Relaxed structures: Pd3AuSn2Sb6

Films of Pd3AuSn2Sb6 with (0001) faces were cut to different thicknesses. Each has the bulk's composition, and bare surfaces. Indices refer to the conventional cell of the ordered crystal (R-3). The in-plane lattice was held at the bulk's, and all atoms relaxed.

The (0001) surface of Pd3AuSn2Sb6 (R-3), 3.8 Å film, relaxed in r2SCAN:
12
Lattice="9.3038 0 0 -4.6519 8.0574 0 0 0 15.9057" pbc="T T F"
Sn 0 0 6.895
Sb -2.242 4.077 7.077
Sb 2.242 4.077 7.077
Sb 0 7.961 7.077
Pd 0 2.686 7.953
Au 4.652 2.686 7.953
Pd -2.326 6.714 7.953
Pd 2.326 6.714 7.953
Sb 2.242 1.295 8.829
Sb 7.061 1.295 8.829
Sb 4.652 5.468 8.829
Sn 0 5.372 9.011

The (0001) surface of Pd3AuSn2Sb6 (R-3), 3.8 Å film, relaxed in PBEsol:
12
Lattice="9.2158 0 0 -4.6079 7.9811 0 0 0 15.9057" pbc="T T F"
Sn 0 0 6.901
Sb -2.22 4.039 7.082
Sb 2.22 4.039 7.082
Sb 0 7.884 7.082
Pd 0 2.66 7.953
Au 4.608 2.66 7.953
Pd -2.304 6.651 7.953
Pd 2.304 6.651 7.953
Sb 2.22 1.282 8.824
Sb 6.996 1.282 8.824
Sb 4.608 5.418 8.824
Sn 0 5.321 9.005

The (0001) surface of Pd3AuSn2Sb6 (R-3), 7.5 Å film, relaxed in r2SCAN:
24
Lattice="9.3038 0 0 -4.6519 8.0574 0 0 0 19.6759" pbc="T T F"
Sb 6.572 0.946 6.669
Sb 2.185 1.893 6.669
Sb 5.199 5.219 6.669
Sn 0 0 6.905
Pd -0.022 2.645 7.996
Au 4.652 2.686 8.041
Pd 2.373 6.715 7.996
Pd -2.35 6.754 7.996
Sn 0 5.372 8.365
Sb 3.463 0.607 9.387
Sb 7.046 2.696 9.387
Sb 3.446 4.754 9.387
Sb 1.189 2.079 10.289
Sb -3.446 5.989 10.289
Sb 2.257 8.047 10.289
Sn 0 5.372 11.311
Au 0 0 11.635
Pd 4.674 0.041 11.68
Pd 2.35 3.989 11.68
Pd 6.931 4.028 11.68
Sn 4.652 2.686 12.771
Sb 2.467 0.793 13.007
Sb 7.384 1.74 13.007
Sb 4.105 5.524 13.007

The (0001) surface of Pd3AuSn2Sb6 (R-3), 7.5 Å film, relaxed in PBEsol:
24
Lattice="9.2158 0 0 -4.6079 7.9811 0 0 0 19.6759" pbc="T T F"
Sb 6.511 0.99 6.698
Sb 2.21 1.847 6.698
Sb 5.103 5.144 6.698
Sn 0 0 7.261
Pd -0.05 2.627 7.961
Au 4.608 2.66 8.016
Pd 2.358 6.624 7.961
Pd -2.308 6.712 7.961
Sn 0 5.321 8.361
Sb 3.464 0.593 9.411
Sb 6.97 2.704 9.411
Sb 3.389 4.685 9.411
Sb 1.144 2.068 10.265
Sb -3.389 5.957 10.265
Sb 2.245 7.938 10.265
Sn 0 5.321 11.315
Au 0 0 11.66
Pd 4.658 0.034 11.714
Pd 2.308 3.93 11.714
Pd 6.857 4.017 11.714
Sn 4.608 2.66 12.415
Sb 2.398 0.813 12.978
Sb 7.313 1.67 12.978
Sb 4.113 5.498 12.978

The (0001) surface of Pd3AuSn2Sb6 (R-3), 11.3 Å film, relaxed in r2SCAN:
36
Lattice="9.3038 0 0 -4.6519 8.0574 0 0 0 23.446" pbc="T T F"
Sb 2.259 3.928 6.888
Sb -2.379 4.137 6.888
Sb 0.12 8.05 6.888
Sn 0 0 7.61
Pd -0.033 2.729 7.917
Pd -2.272 6.721 7.917
Pd 2.305 6.664 7.917
Au 4.652 2.686 8.021
Sn 0 5.372 8.433
Sb 3.428 0.621 9.454
Sb 7.052 2.658 9.454
Sb 3.476 4.778 9.454
Sb 1.091 2.105 10.226
Sb -3.375 6.06 10.226
Sb 2.284 7.95 10.226
Sn 0 5.372 11.335
Au 0 0 11.723
Pd 4.652 0 11.723
Pd -2.326 4.029 11.723
Pd 2.326 4.029 11.723
Sn 4.652 2.686 12.111
Sb 2.368 0.107 13.22
Sb 8.027 1.997 13.22
Sb 3.561 5.953 13.22
Sb 1.176 3.279 13.992
Sb -2.4 5.399 13.992
Sb 1.224 7.437 13.992
Sn 4.652 2.686 15.013
Au 0 5.372 15.425
Pd 6.924 1.336 15.529
Pd 2.347 1.393 15.529
Pd 4.685 5.328 15.529
Sn 0 0 15.836
Sb 4.532 0.008 16.558
Sb 7.031 3.921 16.558
Sb 2.393 4.129 16.558

The (0001) surface of Pd3AuSn2Sb6 (R-3), 11.3 Å film, relaxed in PBEsol:
36
Lattice="9.2158 0 0 -4.6079 7.9811 0 0 0 23.446" pbc="T T F"
Sb 2.229 3.872 6.928
Sb -2.37 4.115 6.928
Sb 0.14 7.976 6.928
Sn 0 0 7.691
Pd -0.057 2.718 7.906
Pd 2.283 6.572 7.906
Pd -2.225 6.672 7.906
Au 4.608 2.66 8.007
Sn 0 5.321 8.53
Sb 3.376 0.638 9.479
Sb 6.975 2.604 9.479
Sb 3.473 4.738 9.479
Sb 1.027 2.128 10.245
Sb -3.279 6.028 10.245
Sb 2.252 7.807 10.245
Sn 0 5.321 11.41
Au 0 0 11.723
Pd 4.608 0 11.723
Pd -2.304 3.991 11.723
Pd 2.304 3.991 11.723
Sn 4.608 2.66 12.036
Sb 2.356 0.175 13.201
Sb 7.886 1.953 13.201
Sb 3.581 5.853 13.201
Sb 1.135 3.243 13.967
Sb -2.367 5.377 13.967
Sb 1.232 7.343 13.967
Sn 4.608 2.66 14.916
Au 0 5.321 15.439
Pd 6.833 1.309 15.54
Pd 2.325 1.409 15.54
Pd 4.665 5.263 15.54
Sn 0 0 15.755
Sb 4.468 0.005 16.518
Sb 6.978 3.866 16.518
Sb 2.379 4.11 16.518
